Relaxed structures: Mg2CuGaSe4

In Mg2CuGaSe4 at 6 GPa, every Ga atom was replaced by Al, Sc or In. Each began in the structure of Mg2CuGaSe4, and the atoms and the lattice relaxed at 6 GPa within its symmetry.

Mg2CuGaSe4 (I-4), at 6 GPa, relaxed in PBEsol (VASP):
{"group": "I-4", "cell": {"a": 5.613, "c": 11.078}, "sites": [["Cu", "2a", 0, 0, 0], ["Ga", "2c", 0, 0.5, 0.25], ["Mg", "2b", 0, 0, 0.5], ["Mg", "2d", 0, 0.5, 0.75], ["Se", "8g", 0.2285, 0.2487, 0.123]]}

Mg2CuAlSe4 (I-4), at 6 GPa, relaxed in HSE06 (VASP):
{"group": "I-4", "cell": {"a": 5.619, "c": 11.156}, "sites": [["Al", "2c", 0, 0.5, 0.25], ["Cu", "2a", 0, 0, 0], ["Mg", "2b", 0, 0, 0.5], ["Mg", "2d", 0, 0.5, 0.75], ["Se", "8g", 0.23, 0.2538, 0.1256]]}

Mg2CuAlSe4 (I-4), at 6 GPa, relaxed in PBEsol (VASP):
{"group": "I-4", "cell": {"a": 5.609, "c": 11.047}, "sites": [["Al", "2c", 0, 0.5, 0.25], ["Cu", "2a", 0, 0, 0], ["Mg", "2b", 0, 0, 0.5], ["Mg", "2d", 0, 0.5, 0.75], ["Se", "8g", 0.2276, 0.2504, 0.124]]}

Mg2CuAlSe4 (I-4), at 6 GPa, relaxed in r2SCAN (VASP):
{"group": "I-4", "cell": {"a": 5.615, "c": 11.116}, "sites": [["Al", "2c", 0, 0.5, 0.25], ["Cu", "2a", 0, 0, 0], ["Mg", "2b", 0, 0, 0.5], ["Mg", "2d", 0, 0.5, 0.75], ["Se", "8g", 0.2292, 0.2525, 0.125]]}

Mg2CuScSe4 (I-4), at 6 GPa, relaxed in HSE06 (VASP):
{"group": "I-4", "cell": {"a": 5.736, "c": 11.31}, "sites": [["Cu", "2a", 0, 0, 0], ["Mg", "2b", 0, 0, 0.5], ["Mg", "2d", 0, 0.5, 0.75], ["Sc", "2c", 0, 0.5, 0.25], ["Se", "8g", 0.2406, 0.7556, 0.8797]]}

Mg2CuScSe4 (I-4), at 6 GPa, relaxed in PBEsol (VASP):
{"group": "I-4", "cell": {"a": 5.705, "c": 11.205}, "sites": [["Cu", "2a", 0, 0, 0], ["Mg", "2b", 0, 0, 0.5], ["Mg", "2d", 0, 0.5, 0.75], ["Sc", "2c", 0, 0.5, 0.25], ["Se", "8g", 0.2381, 0.7597, 0.8808]]}

Mg2CuScSe4 (I-4), at 6 GPa, relaxed in r2SCAN (VASP):
{"group": "I-4", "cell": {"a": 5.725, "c": 11.294}, "sites": [["Cu", "2a", 0, 0, 0], ["Mg", "2b", 0, 0, 0.5], ["Mg", "2d", 0, 0.5, 0.75], ["Sc", "2c", 0, 0.5, 0.25], ["Se", "8g", 0.2389, 0.7566, 0.8804]]}

Mg2CuInSe4 (I-4), at 6 GPa, relaxed in HSE06 (VASP):
{"group": "I-4", "cell": {"a": 5.704, "c": 11.467}, "sites": [["Cu", "2a", 0, 0, 0], ["In", "2c", 0, 0.5, 0.25], ["Mg", "2b", 0, 0, 0.5], ["Mg", "2d", 0, 0.5, 0.75], ["Se", "8g", 0.2378, 0.7544, 0.8811]]}

Mg2CuInSe4 (I-4), at 6 GPa, relaxed in PBEsol (VASP):
{"group": "I-4", "cell": {"a": 5.677, "c": 11.405}, "sites": [["Cu", "2a", 0, 0, 0], ["In", "2c", 0, 0.5, 0.25], ["Mg", "2b", 0, 0, 0.5], ["Mg", "2d", 0, 0.5, 0.75], ["Se", "8g", 0.2344, 0.7571, 0.8828]]}

Mg2CuInSe4 (I-4), at 6 GPa, relaxed in r2SCAN (VASP):
{"group": "I-4", "cell": {"a": 5.696, "c": 11.454}, "sites": [["Cu", "2a", 0, 0, 0], ["In", "2c", 0, 0.5, 0.25], ["Mg", "2b", 0, 0, 0.5], ["Mg", "2d", 0, 0.5, 0.75], ["Se", "8g", 0.2359, 0.7549, 0.882]]}
